Relaxed crystal structures

ThNCl (P4/nmm), relaxed in vdW-DF-cx:
{"group": "P4/nmm", "origin": 2, "cell": {"a": 4.06, "c": 6.903}, "sites": [["Th", "2c", 0.25, 0.25, 0.1678], ["N", "2a", 0.75, 0.25, 0], ["Cl", "2c", 0.25, 0.25, 0.6223]]}

BaClF (P4/nmm), relaxed in vdW-DF-cx:
{"group": "P4/nmm", "origin": 2, "cell": {"a": 4.355, "c": 7.193}, "sites": [["Ba", "2c", 0.25, 0.25, 0.206], ["F", "2a", 0.75, 0.25, 0], ["Cl", "2c", 0.25, 0.25, 0.6479]]}

Ba2(O2)Cl2 (C2/m), relaxed in vdW-DF-cx:
{"group": "C2/m", "cell": {"a": 8.087, "b": 4.135, "c": 8.752, "beta": 94.68}, "sites": [["Ba", "4i", 0.636, 0, 0.1765], ["O", "4i", 0.9225, 0, 0.0406], ["Cl", "4i", 0.3344, 0, 0.3558]]}

SrSeCl (C2/m), relaxed in vdW-DF-cx:
{"group": "C2/m", "cell": {"a": 10.586, "b": 3.997, "c": 7.942, "beta": 109.96}, "sites": [["Sr", "4i", 0.5484, 0, 0.2791], ["Se", "4i", 0.121, 0, 0.0216], ["Cl", "4i", 0.8462, 0, 0.4181]]}

SrSeCl (P21/c), relaxed in vdW-DF-cx:
{"group": "P2_1/c", "cell": {"a": 5.108, "b": 7.478, "c": 9.052, "beta": 92.24}, "sites": [["Sr", "4e", 0.2291, 0.3099, 0.8445], ["Se", "4e", 0.2328, 0.9754, 0.0416], ["Cl", "4e", 0.2642, 0.0164, 0.6351]]}

BaCCl (C2/m), relaxed in vdW-DF-cx:
{"group": "C2/m", "cell": {"a": 9.179, "b": 4.611, "c": 7.577, "beta": 90.37}, "sites": [["Ba", "4i", 0.6593, 0, 0.2157], ["C", "4i", 0.9312, 0, 0.0055], ["Cl", "4i", 0.3458, 0, 0.3623]]}

YTeCl (Pmmn), relaxed in vdW-DF-cx:
{"group": "Pmmn", "origin": 2, "cell": {"a": 4.107, "b": 6.044, "c": 7.842}, "sites": [["Y", "2a", 0.25, 0.25, 0.154], ["Te", "2b", 0.25, 0.75, 0.1373], ["Cl", "2b", 0.25, 0.75, 0.6322]]}

YTeCl (P21/m), relaxed in vdW-DF-cx:
{"group": "P2_1/m", "cell": {"a": 7.137, "b": 4.141, "c": 6.67, "beta": 94.39}, "sites": [["Y", "2e", 0.7598, 0.25, -0.0002], ["Te", "2e", 0.1063, 0.25, 0.2769], ["Cl", "2e", 0.4066, 0.25, 0.7958]]}

LuTeCl (C2/m), relaxed in vdW-DF-cx:
{"group": "C2/m", "cell": {"a": 13.895, "b": 4.082, "c": 6.909, "beta": 110.88}, "sites": [["Lu", "4i", 0.2443, 0, 0.7582], ["Te", "4i", 0.3942, 0, 0.1836], ["Cl", "4i", 0.1505, 0, 0.3434]]}

YTeCl (P21/m), relaxed in vdW-DF-cx:
{"group": "P2_1/m", "cell": {"a": 12.547, "b": 4.139, "c": 7.977, "beta": 105.52}, "sites": [["Y", "2e", 0.1231, 0.25, 0.2155], ["Y", "2e", 0.6285, 0.25, 0.9234], ["Te", "2e", 0.8713, 0.25, 0.072], ["Te", "2e", 0.3719, 0.25, 0.3408], ["Cl", "2e", 0.8901, 0.25, 0.5825], ["Cl", "2e", 0.4002, 0.25, 0.8564]]}

GaTeCl (Pnnm), relaxed in vdW-DF-cx:
{"group": "Pnnm", "cell": {"a": 5.833, "b": 14.332, "c": 4.094}, "sites": [["Ga", "4g", 0.4935, 0.3114, 0], ["Te", "4g", 0.2696, 0.1512, 0], ["Cl", "4g", 0.2395, 0.426, 0]]}
